Relaxed structures from a DFT study of HfCl4 adsorbed on bare anatase TiO2(001)

They can include metastable forms and reference structures, such as a clean host or a free molecule. Learned potentials proposed many of the starting structures, and made any amorphous part.

A slab (Cl4HfO72Ti36), relaxed in r2SCAN+rVV10 with the first 54 atoms held:
113
Lattice="11.3252 0 0 0 11.3252 0 0 0 29" pbc="T T F"
O 3.769 2.027 5
O 7.544 2.027 5
O 11.319 2.027 5
O 3.769 5.802 5
O 7.544 5.802 5
O 11.319 5.802 5
O 3.769 9.577 5
O 7.544 9.577 5
O 11.319 9.577 5
Ti 3.769 3.681 5.552
Ti 7.544 3.681 5.552
Ti 11.319 3.681 5.552
Ti 3.769 7.456 5.552
Ti 7.544 7.456 5.552
Ti 11.319 7.456 5.552
Ti 3.769 11.231 5.552
Ti 7.544 11.231 5.552
Ti 11.319 11.231 5.552
O 1.882 0.134 5.915
O 5.657 0.134 5.915
O 9.432 0.134 5.915
O 1.882 3.909 5.915
O 5.657 3.909 5.915
O 9.432 3.909 5.915
O 1.882 7.684 5.915
O 5.657 7.684 5.915
O 9.432 7.684 5.915
O 3.769 3.637 7.476
O 7.544 3.637 7.476
O 11.319 3.637 7.476
O 3.769 7.412 7.476
O 7.544 7.412 7.476
O 11.319 7.412 7.476
O 3.769 11.187 7.476
O 7.544 11.187 7.476
O 11.319 11.187 7.476
Ti 1.881 3.761 7.87
Ti 5.657 3.761 7.87
Ti 9.432 3.761 7.87
Ti 1.881 7.536 7.87
Ti 5.657 7.536 7.87
Ti 9.432 7.536 7.87
Ti 1.881 11.311 7.87
Ti 5.657 11.311 7.87
Ti 9.432 11.311 7.87
O 1.881 1.839 8.29
O 5.657 1.839 8.29
O 9.432 1.839 8.29
O 1.881 5.614 8.29
O 5.657 5.614 8.29
O 9.432 5.614 8.29
O 1.881 9.389 8.29
O 5.657 9.389 8.29
O 9.432 9.389 8.29
O 9.432 7.52 9.808
O 1.839 3.716 9.873
O 5.699 3.716 9.873
O 9.432 3.726 9.885
O 1.888 7.497 9.857
O 5.65 7.497 9.857
O 1.889 11.287 9.859
O 5.65 11.287 9.859
O 9.432 11.277 9.861
Ti 1.909 9.409 10.243
Ti 5.629 9.41 10.243
Ti 9.431 9.401 10.227
Ti 1.84 1.865 10.308
Ti 5.699 1.865 10.308
Ti 9.432 1.871 10.29
Ti 1.847 5.626 10.297
Ti 5.69 5.627 10.297
Ti 9.432 5.649 10.278
O 0.002 9.316 10.619
O 3.769 9.306 10.64
O 7.537 9.316 10.619
O 7.566 1.736 10.723
O 11.299 1.735 10.723
O 3.77 1.793 10.734
O 3.769 5.499 10.685
O 7.55 5.594 10.697
O 11.313 5.594 10.697
O 9.432 6.188 12.117
O 9.432 9.419 12.181
O 1.889 9.544 12.186
O 5.649 9.544 12.186
O 1.814 1.934 12.303
O 5.725 1.935 12.305
O 9.433 1.936 12.311
O 1.868 5.794 12.255
O 5.67 5.794 12.254
Ti 0.005 9.403 12.514
Ti 7.534 9.403 12.514
Ti 3.77 1.776 12.626
Ti 3.769 5.538 12.585
Ti 3.769 9.341 12.59
Ti 7.561 1.522 12.727
Ti 11.303 1.521 12.726
Ti 7.559 6.09 12.663
Ti 11.304 6.092 12.664
O 3.769 0.103 13.136
O 3.769 3.861 13.091
O 3.769 7.694 13.118
O 7.574 11.167 13.148
O 11.29 11.167 13.149
O 0.088 7.798 13.308
O 7.45 7.798 13.307
O 7.914 4.903 13.903
O 10.949 4.908 13.908
Cl 7.709 2.275 14.909
Cl 11.161 2.277 14.906
Hf 9.431 4.48 15.135
Cl 9.422 6.695 15.921
Cl 9.439 3.674 17.362

A slab (Cl4HfO72Ti36), relaxed in r2SCAN+rVV10 with the first 54 atoms held:
113
Lattice="11.3252 0 0 0 11.3252 0 0 0 29" pbc="T T F"
O 3.769 2.027 5
O 7.544 2.027 5
O 11.319 2.027 5
O 3.769 5.802 5
O 7.544 5.802 5
O 11.319 5.802 5
O 3.769 9.577 5
O 7.544 9.577 5
O 11.319 9.577 5
Ti 3.769 3.681 5.552
Ti 7.544 3.681 5.552
Ti 11.319 3.681 5.552
Ti 3.769 7.456 5.552
Ti 7.544 7.456 5.552
Ti 11.319 7.456 5.552
Ti 3.769 11.231 5.552
Ti 7.544 11.231 5.552
Ti 11.319 11.231 5.552
O 1.882 0.134 5.915
O 5.657 0.134 5.915
O 9.432 0.134 5.915
O 1.882 3.909 5.915
O 5.657 3.909 5.915
O 9.432 3.909 5.915
O 1.882 7.684 5.915
O 5.657 7.684 5.915
O 9.432 7.684 5.915
O 3.769 3.637 7.476
O 7.544 3.637 7.476
O 11.319 3.637 7.476
O 3.769 7.412 7.476
O 7.544 7.412 7.476
O 11.319 7.412 7.476
O 3.769 11.187 7.476
O 7.544 11.187 7.476
O 11.319 11.187 7.476
Ti 1.881 3.761 7.87
Ti 5.657 3.761 7.87
Ti 9.432 3.761 7.87
Ti 1.881 7.536 7.87
Ti 5.657 7.536 7.87
Ti 9.432 7.536 7.87
Ti 1.881 11.311 7.87
Ti 5.657 11.311 7.87
Ti 9.432 11.311 7.87
O 1.881 1.839 8.29
O 5.657 1.839 8.29
O 9.432 1.839 8.29
O 1.881 5.614 8.29
O 5.657 5.614 8.29
O 9.432 5.614 8.29
O 1.881 9.389 8.29
O 5.657 9.389 8.29
O 9.432 9.389 8.29
O 1.878 7.506 9.844
O 5.706 7.498 9.848
O 9.376 7.498 9.847
O 1.878 3.736 9.885
O 5.573 3.725 9.866
O 9.508 3.725 9.866
O 1.878 11.284 9.851
O 5.665 11.286 9.853
O 9.416 11.286 9.853
Ti 1.878 9.411 10.233
Ti 5.682 9.419 10.246
Ti 9.4 9.418 10.246
Ti 1.878 1.867 10.287
Ti 5.61 1.867 10.292
Ti 9.471 1.867 10.292
Ti 1.879 5.65 10.293
Ti 5.627 5.643 10.264
Ti 9.455 5.643 10.265
O 3.778 9.325 10.587
O 7.541 9.317 10.636
O 11.304 9.325 10.587
O 0.024 1.714 10.713
O 3.734 1.714 10.714
O 7.541 1.794 10.683
O 7.541 5.485 10.669
O -0.001 5.736 10.671
O 3.759 5.736 10.671
O 1.879 9.45 12.165
O 5.666 9.478 12.187
O 9.416 9.478 12.187
O 5.638 1.89 12.265
O 9.444 1.889 12.265
O 1.878 5.659 12.349
O 5.664 5.698 12.251
O 9.419 5.699 12.251
O 1.878 1.956 12.411
Ti 3.775 9.332 12.483
Ti 11.308 9.332 12.483
Ti 7.542 1.708 12.596
Ti 7.542 5.465 12.585
Ti 7.541 9.274 12.581
Ti 3.822 1.582 12.715
Ti 11.261 1.582 12.716
O 0.159 3.843 12.741
O 3.598 3.843 12.74
Ti 3.844 5.762 12.67
Ti 11.24 5.762 12.67
O 3.797 7.636 13.032
O 11.286 7.636 13.033
O 3.789 11.186 13.042
O 11.294 11.186 13.042
O 7.541 0.036 13.116
O 7.542 3.799 13.101
O 7.541 7.614 13.1
Hf 1.879 3.783 13.772
Cl 0.266 2.092 15.031
Cl 3.491 2.092 15.031
Cl 0.3 5.487 15.044
Cl 3.46 5.487 15.043
